Relaxed structures from a DFT study of the Σ13 (31-40)[0001] symmetric tilt grain boundary in AlB2-type TiB2

They can include metastable forms and reference structures, such as a clean host or a free molecule. Learned potentials proposed many of the starting structures, and made any amorphous part.

One form of the boundary (68 B and 34 Ti atoms), relaxed in r2SCAN:
102
Lattice="3.2222 0 0 0 10.906 0 0 0 24.9289" pbc="T T T"
Ti 1.611 8.18 0.001
B 0 3.564 0.219
B 0 9.852 0.529
Ti 1.611 5.246 0.685
B 0 0.626 1.01
B 0 6.932 1.174
Ti 1.611 2.306 1.464
B 0 8.604 1.731
B 0 3.978 1.897
B 0 5.654 2.343
Ti 1.611 10.271 2.256
B 0 1.048 2.709
Ti 1.611 7.355 2.87
B 0 2.742 3.142
B 0 9.02 3.482
Ti 1.611 4.388 3.577
B 0 6.058 3.981
B 0 10.693 3.964
Ti 1.611 1.533 4.367
B 0 7.724 4.615
B 0 3.221 4.831
B 0 4.846 5.297
Ti 1.611 6.387 5.451
Ti 1.611 9.343 5.467
B 0 0.275 5.611
B 0 2.091 6.054
B 0 7.544 6.412
B 0 5.728 6.855
Ti 1.611 0.934 7.016
Ti 1.611 3.89 6.999
B 0 10.299 7.169
B 0 8.674 7.635
B 0 2.271 7.851
Ti 1.611 6.986 8.099
B 0 0.605 8.485
B 0 5.24 8.502
Ti 1.611 9.841 8.889
B 0 3.567 8.984
B 0 8.195 9.324
Ti 1.611 1.902 9.596
B 0 6.501 9.758
B 0 0.201 10.123
Ti 1.611 4.818 10.21
B 0 9.431 10.569
B 0 3.151 10.735
Ti 1.611 7.759 11.002
B 0 1.479 11.292
B 0 6.079 11.456
Ti 1.611 10.699 11.781
B 0 4.399 11.937
B 0 9.017 12.247
Ti 1.611 2.727 12.465
B 0 7.342 12.683
B 0 1.054 12.993
Ti 1.611 5.66 13.15
B 0 10.28 13.474
B 0 3.974 13.639
Ti 1.611 8.6 13.929
B 0 2.302 14.196
B 0 6.928 14.362
Ti 1.611 0.635 14.72
B 0 5.252 14.808
B 0 9.858 15.173
Ti 1.611 3.551 15.334
B 0 8.164 15.606
B 0 1.886 15.946
Ti 1.611 6.518 16.041
B 0 0.213 16.429
B 0 4.848 16.446
Ti 1.611 9.373 16.832
B 0 3.182 17.08
B 0 7.685 17.295
B 0 6.06 17.761
Ti 1.611 1.563 17.931
Ti 1.611 4.519 17.915
B 0 10.631 18.075
B 0 8.815 18.518
B 0 3.362 18.877
B 0 5.178 19.32
Ti 1.611 7.016 19.464
Ti 1.611 9.972 19.48
B 0 0.607 19.633
B 0 2.232 20.1
B 0 8.635 20.315
Ti 1.611 3.92 20.563
B 0 10.301 20.949
B 0 5.666 20.966
Ti 1.611 1.065 21.354
B 0 7.339 21.449
B 0 2.711 21.789
Ti 1.611 9.004 22.061
B 0 4.405 22.222
B 0 10.705 22.587
Ti 1.611 6.088 22.675
B 0 1.475 23.033
B 0 7.755 23.199
Ti 1.611 3.147 23.466
B 0 9.427 23.756
B 0 4.827 23.921
Ti 1.611 0.207 24.245
B 0 6.507 24.402
B 0 1.889 24.712

One form of the boundary (68 B and 34 Ti atoms), relaxed in r2SCAN:
102
Lattice="3.2222 0 0 0 10.906 0 0 0 24.929" pbc="T T T"
Ti 1.611 7.759 0.228
B 0 3.151 0.496
B 0 9.431 0.661
Ti 1.611 4.818 1.02
B 0 0.201 1.107
B 0 6.501 1.473
Ti 1.611 1.902 1.634
B 0 8.195 1.906
B 0 3.567 2.246
Ti 1.611 9.841 2.341
B 0 0.605 2.745
B 0 5.24 2.729
Ti 1.611 6.986 3.131
B 0 2.271 3.38
B 0 8.674 3.595
B 0 10.299 4.061
Ti 1.611 0.934 4.215
Ti 1.611 3.89 4.231
B 0 5.728 4.375
B 0 7.544 4.818
B 0 2.091 5.176
B 0 0.275 5.619
Ti 1.611 6.387 5.78
Ti 1.611 9.343 5.763
B 0 4.846 5.933
B 0 3.221 6.4
B 0 7.724 6.615
Ti 1.611 1.533 6.863
B 0 6.058 7.249
B 0 10.693 7.266
Ti 1.611 4.388 7.653
B 0 9.02 7.748
B 0 2.742 8.088
Ti 1.611 7.355 8.361
B 0 1.048 8.522
B 0 5.654 8.887
Ti 1.611 10.271 8.974
B 0 3.978 9.333
B 0 8.604 9.499
Ti 1.611 2.306 9.766
B 0 6.932 10.056
B 0 0.626 10.22
Ti 1.611 5.246 10.545
B 0 9.852 10.702
B 0 3.564 11.011
Ti 1.611 8.18 11.229
B 0 1.889 11.448
B 0 6.507 11.757
Ti 1.611 0.207 11.914
B 0 4.827 12.239
B 0 9.427 12.403
Ti 1.611 3.147 12.693
B 0 7.755 12.96
B 0 1.475 13.126
Ti 1.611 6.088 13.484
B 0 10.705 13.572
B 0 4.405 13.937
Ti 1.611 9.004 14.098
B 0 2.711 14.37
B 0 7.339 14.71
Ti 1.611 1.065 14.805
B 0 5.666 15.193
B 0 10.301 15.21
Ti 1.611 3.92 15.596
B 0 8.635 15.844
B 0 2.232 16.059
B 0 0.607 16.526
Ti 1.611 7.016 16.695
Ti 1.611 9.972 16.679
B 0 5.178 16.839
B 0 3.362 17.283
B 0 8.815 17.641
B 0 10.631 18.084
Ti 1.611 1.563 18.228
Ti 1.611 4.519 18.244
B 0 6.06 18.398
B 0 7.685 18.864
B 0 3.182 19.079
Ti 1.611 9.373 19.328
B 0 0.213 19.73
B 0 4.848 19.713
Ti 1.611 6.518 20.118
B 0 1.886 20.213
B 0 8.164 20.553
Ti 1.611 3.551 20.825
B 0 9.858 20.986
Ti 1.611 0.635 21.439
B 0 5.252 21.351
B 0 6.928 21.797
B 0 2.302 21.963
Ti 1.611 8.6 22.23
B 0 3.974 22.52
B 0 10.28 22.685
Ti 1.611 5.66 23.009
B 0 1.054 23.166
B 0 7.342 23.476
Ti 1.611 2.727 23.694
B 0 9.017 23.912
B 0 4.399 24.222
Ti 1.611 10.699 24.378
B 0 6.079 24.703
B 0 1.479 24.867

One form of the boundary (68 B and 34 Ti atoms), relaxed in r2SCAN:
102
Lattice="3.2222 0 0 0 10.906 0 0 0 25.2961" pbc="T T T"
B 1.611 3.774 0.088
B 1.611 10.055 0.286
Ti 0 5.444 0.541
B 1.611 0.838 0.811
B 1.611 7.118 0.998
Ti 0 2.515 1.309
B 1.611 8.798 1.466
B 1.611 4.188 1.791
Ti 0 10.475 1.99
B 1.611 5.855 2.239
B 1.611 1.266 2.502
Ti 0 7.539 2.685
B 1.611 2.942 3.037
B 1.611 9.212 3.147
Ti 0 4.615 3.526
B 1.611 10.889 3.674
B 1.611 6.291 3.931
Ti 0 1.682 4.211
B 1.611 7.969 4.323
B 1.611 3.367 4.786
Ti 0 9.608 4.781
B 1.611 5.061 5.243
B 1.611 0.372 5.34
Ti 0 6.8 5.53
B 1.611 2.074 5.961
Ti 0 0.716 6.865
Ti 0 3.836 6.86
B 1.611 5.603 6.863
B 0 8.802 6.873
B 1.611 9.985 7.054
B 1.611 8.389 7.696
B 1.611 2.083 7.774
Ti 0 6.757 8.193
B 1.611 0.378 8.386
B 1.611 5.044 8.484
B 1.611 3.363 8.953
Ti 0 9.652 8.978
B 1.611 7.978 9.379
Ti 0 1.7 9.527
B 1.611 6.285 9.806
B 1.611 0.005 10.081
Ti 0 4.609 10.213
B 1.611 9.235 10.603
B 1.611 2.951 10.704
Ti 0 7.548 11.04
B 1.611 1.28 11.24
B 1.611 5.871 11.491
Ti 0 10.494 11.763
B 1.611 4.199 11.943
B 1.611 8.808 12.267
Ti 0 2.529 12.43
B 1.611 7.132 12.736
B 1.611 0.851 12.934
Ti 0 5.462 13.189
B 1.611 10.068 13.459
B 1.611 3.788 13.646
Ti 0 8.391 13.957
B 1.611 2.108 14.114
B 1.611 6.718 14.439
Ti 0 0.431 14.638
B 1.611 5.051 14.887
B 1.611 9.64 15.15
Ti 0 3.367 15.333
B 1.611 7.964 15.685
B 1.611 1.694 15.795
Ti 0 6.291 16.174
B 1.611 0.017 16.322
B 1.611 4.615 16.579
Ti 0 9.224 16.859
B 1.611 2.937 16.971
Ti 0 1.298 17.429
B 1.611 7.539 17.434
B 1.611 5.845 17.892
B 1.611 10.534 17.988
Ti 0 4.106 18.178
B 1.611 8.832 18.609
B 0 2.104 19.521
B 1.611 5.303 19.511
Ti 0 7.07 19.508
Ti 0 10.19 19.513
B 1.611 0.921 19.702
B 1.611 2.517 20.344
B 1.611 8.823 20.422
Ti 0 4.149 20.841
B 1.611 10.528 21.034
B 1.611 5.862 21.132
Ti 0 1.254 21.626
B 1.611 7.543 21.601
B 1.611 2.928 22.027
Ti 0 9.206 22.175
B 1.611 4.621 22.454
B 1.611 10.901 22.729
Ti 0 6.297 22.861
B 1.611 1.671 23.251
B 1.611 7.955 23.352
Ti 0 3.358 23.688
B 1.611 9.626 23.888
B 1.611 5.035 24.139
Ti 0 0.412 24.411
B 1.611 6.707 24.591
B 1.611 2.098 24.916
Ti 0 8.377 25.078

One form of the boundary (136 B and 68 Ti atoms), relaxed in r2SCAN:
204
Lattice="6.4443 0 0 0 10.906 0 0 0 25.0812" pbc="T T T"
Ti 0.024 7.873 0.003
Ti 3.243 7.869 0.001
B 1.629 3.255 0.228
B 4.86 3.259 0.199
B 1.633 9.546 0.462
B 4.853 9.542 0.457
Ti 0.025 4.928 0.735
Ti 3.243 4.93 0.737
B 1.637 0.313 0.917
B 4.851 0.307 0.9
B 1.626 6.619 1.22
B 4.859 6.619 1.217
Ti 0.022 1.996 1.391
Ti 3.247 2.008 1.403
B 1.632 8.306 1.704
B 4.854 8.301 1.699
B 4.875 3.679 1.899
B 1.617 3.663 1.965
Ti 0.017 9.963 2.167
Ti 3.249 9.965 2.169
B 1.614 5.348 2.434
B 4.876 5.353 2.424
B 1.641 0.727 2.586
B 4.85 0.728 2.556
Ti 0.021 7.068 2.906
Ti 3.237 7.075 2.898
B 4.88 2.409 3.017
B 1.608 2.373 3.155
B 4.846 8.745 3.412
B 1.634 8.762 3.425
Ti 3.272 4.125 3.559
Ti 6.43 4.035 3.741
B 1.644 10.416 3.88
B 4.843 10.396 3.882
Ti 6.401 1.095 4.087
Ti 3.354 1.199 4.143
B 1.625 5.762 4.104
B 4.837 5.752 4.11
B 1.623 7.548 4.613
B 4.851 7.551 4.616
B 1.617 2.104 5.068
B 1.623 0.265 5.447
B 4.861 0.137 5.488
B 3.017 3.137 5.486
Ti 3.228 6.334 5.55
Ti 0.015 9.311 5.52
Ti 3.238 9.316 5.529
Ti 0.012 6.318 5.553
B 1.676 4.716 5.681
B 4.846 4.726 5.657
B 4.672 3.061 6.159
B 1.547 3.123 6.376
B 1.614 7.645 6.421
B 4.837 7.643 6.42
Ti 3.176 1.376 6.817
Ti 6.43 1.391 6.753
B 4.815 5.943 7.019
B 1.616 5.954 7.03
B 1.586 10.598 7.096
B 4.827 10.574 7.12
Ti 6.395 4.28 7.44
Ti 3.201 4.291 7.52
B 1.598 8.925 7.572
B 4.826 8.909 7.593
B 4.808 2.614 7.909
B 1.563 2.627 8.001
Ti 6.433 7.25 8.161
Ti 3.209 7.254 8.167
B 1.572 0.93 8.401
B 4.819 0.929 8.387
B 1.591 5.548 8.687
B 4.819 5.546 8.685
Ti 3.203 10.162 8.822
Ti 6.425 10.156 8.826
B 1.574 3.879 9.187
B 4.813 3.867 9.162
B 1.593 8.499 9.322
B 4.818 8.493 9.331
Ti 3.201 2.194 9.628
Ti 6.414 2.197 9.615
B 1.591 6.824 9.859
B 4.816 6.82 9.863
B 1.586 0.513 10.083
B 4.814 0.514 10.08
Ti 3.204 5.133 10.364
Ti 6.418 5.134 10.358
B 1.59 9.743 10.545
B 4.813 9.744 10.55
B 4.813 3.453 10.848
B 1.584 3.455 10.857
Ti 3.202 8.07 11.051
Ti 6.423 8.07 11.05
B 1.588 1.778 11.31
B 4.809 1.776 11.311
B 1.588 6.394 11.554
B 4.813 6.397 11.566
Ti 3.2 0.099 11.774
Ti 6.422 0.102 11.772
B 1.585 4.713 12.061
B 4.814 4.711 12.061
B 1.59 9.325 12.243
B 4.812 9.325 12.251
Ti 3.201 3.037 12.541
Ti 6.421 3.033 12.544
B 1.584 7.647 12.739
B 4.815 7.651 12.769
B 1.591 1.364 12.998
B 4.811 1.36 13.003
Ti 3.201 5.976 13.278
Ti 6.419 5.978 13.275
B 1.593 10.599 13.441
B 4.807 10.593 13.458
B 1.585 4.287 13.757
B 4.818 4.287 13.761
Ti 3.198 8.898 13.943
Ti 6.422 8.91 13.932
B 1.591 2.605 14.24
B 4.812 2.6 14.245
B 1.569 7.227 14.439
B 4.827 7.243 14.506
Ti 3.195 0.941 14.71
Ti 6.428 0.943 14.707
B 1.569 5.553 14.964
B 4.83 5.558 14.975
B 1.595 10.178 15.096
B 4.803 10.179 15.126
Ti 3.207 3.831 15.438
Ti 6.423 3.838 15.447
B 1.564 8.497 15.558
B 4.837 8.533 15.696
B 4.81 2.144 15.966
B 1.599 2.161 15.952
Ti 3.172 6.781 16.1
Ti 0.014 6.871 16.281
B 1.601 0.51 16.423
B 4.8 0.49 16.421
B 4.819 5.144 16.644
Ti 0.043 9.811 16.628
B 1.607 5.154 16.651
Ti 3.091 9.707 16.684
B 1.593 3.355 17.157
B 4.822 3.358 17.154
B 4.828 8.802 17.608
B 3.427 7.769 18.027
B 4.821 10.641 17.988
B 1.584 10.769 18.029
Ti 3.206 1.59 18.069
Ti 6.43 1.595 18.06
Ti 3.216 4.572 18.091
Ti 6.432 4.588 18.094
B 1.598 6.18 18.198
B 4.768 6.19 18.222
B 1.772 7.845 18.7
B 4.898 7.783 18.917
B 1.608 3.263 18.961
B 4.83 3.261 18.962
Ti 0.014 9.515 19.293
Ti 3.269 9.53 19.358
B 4.859 0.308 19.637
B 1.629 4.963 19.56
B 4.828 4.952 19.57
B 1.618 0.332 19.66
Ti 0.05 6.626 19.98
B 1.619 1.997 20.133
B 4.847 1.981 20.113
Ti 3.243 6.615 20.06
B 1.636 8.292 20.45
B 4.882 8.279 20.541
Ti 0.012 3.656 20.702
Ti 3.236 3.652 20.708
B 1.625 9.977 20.928
B 4.872 9.977 20.942
B 1.626 5.36 21.225
B 4.854 5.358 21.228
Ti 3.241 0.744 21.363
Ti 0.019 0.75 21.366
B 1.631 7.039 21.703
B 4.87 7.027 21.727
B 1.627 2.413 21.871
B 4.851 2.407 21.862
Ti 0.031 8.709 22.156
Ti 3.243 8.712 22.169
B 1.628 4.086 22.404
B 4.853 4.082 22.399
B 1.631 10.392 22.621
B 4.858 10.393 22.624
Ti 0.026 5.772 22.899
Ti 3.241 5.773 22.905
B 1.631 1.162 23.09
B 4.854 1.163 23.086
B 1.632 7.453 23.389
B 4.86 7.451 23.397
Ti 0.021 2.836 23.591
Ti 3.242 2.836 23.591
B 1.635 9.13 23.851
B 4.857 9.128 23.851
B 1.631 4.509 24.107
B 4.857 4.512 24.094
Ti 0.022 10.804 24.313
Ti 3.244 10.807 24.314
B 1.631 6.195 24.601
B 4.859 6.193 24.601
B 1.633 1.581 24.791
B 4.854 1.581 24.783

One form of the boundary (68 B and 34 Ti atoms), relaxed in r2SCAN:
102
Lattice="3.2222 0 0 0 10.906 0 0 0 25.3782" pbc="T T T"
Ti 1.611 7.98 0.257
B 0 3.346 0.454
B 0 9.646 0.752
Ti 1.611 5.037 0.943
B 0 0.409 1.218
B 0 6.733 1.44
Ti 1.611 2.093 1.683
B 0 8.396 1.997
B 0 3.776 2.118
Ti 1.611 10.054 2.487
B 0 5.466 2.61
B 0 0.814 2.903
Ti 1.611 7.146 3.174
B 0 2.516 3.368
Ti 1.611 4.22 3.733
B 0 8.806 3.762
B 0 10.481 4.219
B 0 5.883 4.26
Ti 1.611 1.249 4.505
B 0 7.505 4.949
B 0 3.038 4.991
B 0 0.108 5.855
B 1.611 3.399 5.855
Ti 1.611 6.031 5.855
Ti 1.611 9.208 5.855
B 0 3.038 6.718
B 0 7.505 6.76
Ti 1.611 1.249 7.204
B 0 5.883 7.449
B 0 10.481 7.49
B 0 8.806 7.947
Ti 1.611 4.22 7.976
B 0 2.516 8.341
Ti 1.611 7.146 8.535
B 0 0.814 8.806
B 0 5.466 9.099
Ti 1.611 10.054 9.222
B 0 3.776 9.591
B 0 8.396 9.712
Ti 1.611 2.093 10.027
B 0 6.733 10.269
B 0 0.409 10.491
Ti 1.611 5.037 10.766
B 0 9.646 10.957
B 0 3.346 11.255
Ti 1.611 7.98 11.452
B 0 1.671 11.736
B 0 6.3 11.948
Ti 1.611 0 12.199
B 0 4.606 12.451
B 0 9.235 12.662
Ti 1.611 2.926 12.946
B 0 7.56 13.143
B 0 1.26 13.441
Ti 1.611 5.869 13.632
B 0 10.497 13.907
B 0 4.173 14.129
Ti 1.611 8.813 14.372
B 0 2.51 14.686
B 0 7.13 14.808
Ti 1.611 0.852 15.176
B 0 5.44 15.299
B 0 10.092 15.592
Ti 1.611 3.76 15.863
B 0 8.39 16.057
Ti 1.611 6.686 16.422
B 0 2.101 16.451
B 0 0.425 16.908
B 0 5.023 16.949
Ti 1.611 9.657 17.194
B 0 3.401 17.638
B 0 7.869 17.68
Ti 1.611 1.698 18.544
Ti 1.611 4.875 18.544
B 1.611 7.507 18.544
B 0 10.798 18.544
B 0 3.401 19.449
B 0 7.869 19.407
Ti 1.611 9.657 19.893
B 0 5.023 20.138
B 0 0.425 20.179
B 0 2.101 20.636
Ti 1.611 6.686 20.665
B 0 8.39 21.03
Ti 1.611 3.76 21.224
B 0 10.092 21.495
B 0 5.44 21.788
Ti 1.611 0.852 21.911
B 0 7.13 22.28
B 0 2.51 22.401
Ti 1.611 8.813 22.716
B 0 4.173 22.958
B 0 10.497 23.181
Ti 1.611 5.869 23.455
B 0 1.26 23.646
B 0 7.56 23.944
Ti 1.611 2.926 24.141
B 0 9.235 24.425
B 0 4.606 24.637
Ti 1.611 0 24.888
B 0 6.3 25.14
B 0 1.671 25.351

The cleaved cell (68 B and 34 Ti atoms), relaxed in r2SCAN:
102
Lattice="3.2222 0 0 0 10.906 0 0 0 37.9289" pbc="T T F"
B 0.001 7.234 6.931
Ti 1.612 0.934 7.046
B 0.001 5.667 7.187
B 0.001 10.311 7.423
Ti 1.612 4.032 7.65
B 0.001 8.622 7.792
B 0.001 2.299 8.088
Ti 1.612 6.903 8.416
B 0.001 0.644 8.634
B 0.001 5.239 8.849
Ti 1.612 9.873 9.069
B 0.001 3.552 9.308
B 0.001 8.196 9.552
Ti 1.612 1.89 9.827
B 0.001 6.51 10.068
B 0.001 0.221 10.33
Ti 1.612 4.812 10.544
B 0.001 9.45 10.786
B 0.001 3.147 11.029
Ti 1.612 7.781 11.28
B 0.001 1.475 11.539
B 0.001 6.094 11.751
Ti 1.612 10.713 12.018
B 0.001 4.403 12.23
B 0.001 9.036 12.491
Ti 1.612 2.73 12.735
B 0.001 7.361 12.955
B 0.001 1.057 13.248
Ti 1.612 5.672 13.428
B 0.001 10.29 13.726
B 0.001 3.982 13.919
Ti 1.612 8.612 14.187
B 0.001 2.307 14.46
B 0.001 6.943 14.634
Ti 1.612 0.642 14.977
B 0.001 5.264 15.081
B 0.001 9.87 15.432
Ti 1.612 3.559 15.602
B 0.001 8.177 15.872
B 0.001 1.895 16.213
Ti 1.612 6.532 16.31
B 0.001 0.222 16.69
B 0.001 4.86 16.717
Ti 1.612 9.383 17.095
B 0.001 3.193 17.347
B 0.001 7.698 17.562
B 0.001 6.073 18.032
Ti 1.612 1.572 18.195
Ti 1.612 4.531 18.185
B 0.001 10.643 18.339
B 0.001 8.827 18.784
B 0.001 3.374 19.145
B 0.001 5.19 19.59
Ti 1.612 7.025 19.734
Ti 1.612 9.984 19.744
B 0.001 0.62 19.897
B 0.001 2.245 20.367
B 0.001 8.646 20.582
Ti 1.612 3.93 20.834
B 0.001 5.675 21.239
B 0.001 10.313 21.212
Ti 1.612 1.079 21.619
B 0.001 7.348 21.716
B 0.001 2.724 22.057
Ti 1.612 9.012 22.327
B 0.001 4.417 22.497
B 0.001 10.717 22.848
Ti 1.612 6.095 22.951
B 0.001 1.49 23.295
B 0.001 7.76 23.469
Ti 1.612 3.159 23.742
B 0.001 9.435 24.01
B 0.001 4.837 24.203
Ti 1.612 0.219 24.501
B 0.001 6.51 24.681
B 0.001 1.908 24.974
Ti 1.612 8.183 25.193
B 0.001 3.583 25.438
B 0.001 9.856 25.699
Ti 1.612 5.26 25.911
B 0.001 0.641 26.178
B 0.001 6.928 26.39
Ti 1.612 2.328 26.649
B 0.001 8.6 26.9
B 0.001 3.997 27.143
Ti 1.612 10.265 27.385
B 0.001 5.674 27.599
B 0.001 1.057 27.861
Ti 1.612 7.343 28.102
B 0.001 2.743 28.377
B 0.001 9.005 28.621
Ti 1.612 4.42 28.86
B 0.001 10.692 29.08
B 0.001 6.098 29.295
Ti 1.612 1.45 29.513
B 0.001 7.752 29.841
B 0.001 3.169 30.137
Ti 1.612 9.485 30.279
B 0.001 4.858 30.506
B 0.001 0.214 30.742
Ti 1.612 6.387 30.883
B 0.001 1.781 30.998

The cleaved cell (68 B and 34 Ti atoms), relaxed in r2SCAN:
102
Lattice="3.2222 0 0 0 10.906 0 0 0 37.9289" pbc="T T F"
B 0.001 10.562 6.415
Ti 1.612 9.032 6.801
B 0.001 2.691 7.142
B 0.001 7.353 7.379
Ti 1.612 1.058 7.495
B 0.001 5.755 7.805
B 0.001 10.3 8.072
Ti 1.612 3.966 8.218
B 0.001 8.612 8.522
B 0.001 2.297 8.778
Ti 1.612 6.932 8.966
B 0.001 0.632 9.271
B 0.001 5.225 9.448
Ti 1.612 9.866 9.759
B 0.001 3.563 9.964
B 0.001 8.184 10.229
Ti 1.612 1.885 10.474
B 0.001 6.496 10.683
B 0.001 0.213 10.971
Ti 1.612 4.819 11.175
B 0.001 9.44 11.445
B 0.001 3.143 11.672
Ti 1.612 7.765 11.927
B 0.001 1.469 12.18
B 0.001 6.08 12.382
Ti 1.612 10.703 12.669
B 0.001 4.398 12.868
B 0.001 9.028 13.143
Ti 1.612 2.722 13.385
B 0.001 7.349 13.595
B 0.001 1.049 13.893
Ti 1.612 5.665 14.071
B 0.001 10.283 14.375
B 0.001 3.976 14.561
Ti 1.612 8.605 14.835
B 0.001 2.3 15.104
B 0.001 6.935 15.277
Ti 1.612 0.634 15.625
B 0.001 5.257 15.725
B 0.001 9.863 16.08
Ti 1.612 3.551 16.246
B 0.001 8.169 16.518
B 0.001 1.888 16.859
Ti 1.612 6.523 16.953
B 0.001 0.216 17.338
B 0.001 4.853 17.361
Ti 1.612 9.377 17.74
B 0.001 3.188 17.992
B 0.001 7.692 18.208
B 0.001 6.069 18.675
Ti 1.612 1.569 18.847
Ti 1.612 4.527 18.829
B 0.001 10.637 18.986
B 0.001 8.822 19.431
B 0.001 3.372 19.79
B 0.001 5.187 20.234
Ti 1.612 7.022 20.387
Ti 1.612 9.981 20.391
B 0.001 0.616 20.545
B 0.001 2.242 21.011
B 0.001 8.644 21.231
Ti 1.612 3.932 21.479
B 0.001 5.678 21.882
B 0.001 10.311 21.861
Ti 1.612 1.076 22.268
B 0.001 7.35 22.367
B 0.001 2.723 22.7
Ti 1.612 9.01 22.978
B 0.001 4.42 23.137
B 0.001 10.716 23.5
Ti 1.612 6.098 23.597
B 0.001 1.491 23.94
B 0.001 7.764 24.123
Ti 1.612 3.164 24.377
B 0.001 9.436 24.672
B 0.001 4.842 24.842
Ti 1.612 0.225 25.148
B 0.001 6.518 25.335
B 0.001 1.905 25.617
Ti 1.612 8.189 25.853
B 0.001 3.585 26.069
B 0.001 9.861 26.375
Ti 1.612 5.257 26.536
B 0.001 0.645 26.832
B 0.001 6.941 27.052
Ti 1.612 2.324 27.29
B 0.001 8.614 27.594
B 0.001 3.992 27.757
Ti 1.612 10.279 28.089
B 0.001 5.666 28.237
B 0.001 1.063 28.533
Ti 1.612 7.371 28.777
B 0.001 2.733 28.995
B 0.001 9.048 29.36
Ti 1.612 4.397 29.476
B 0.001 10.736 29.707
B 0.001 6.071 29.919
Ti 1.612 1.489 30.217
B 0.001 7.7 30.442
B 0.001 3.195 30.648
B 0.001 4.824 31.113
Ti 1.612 6.436 31.514
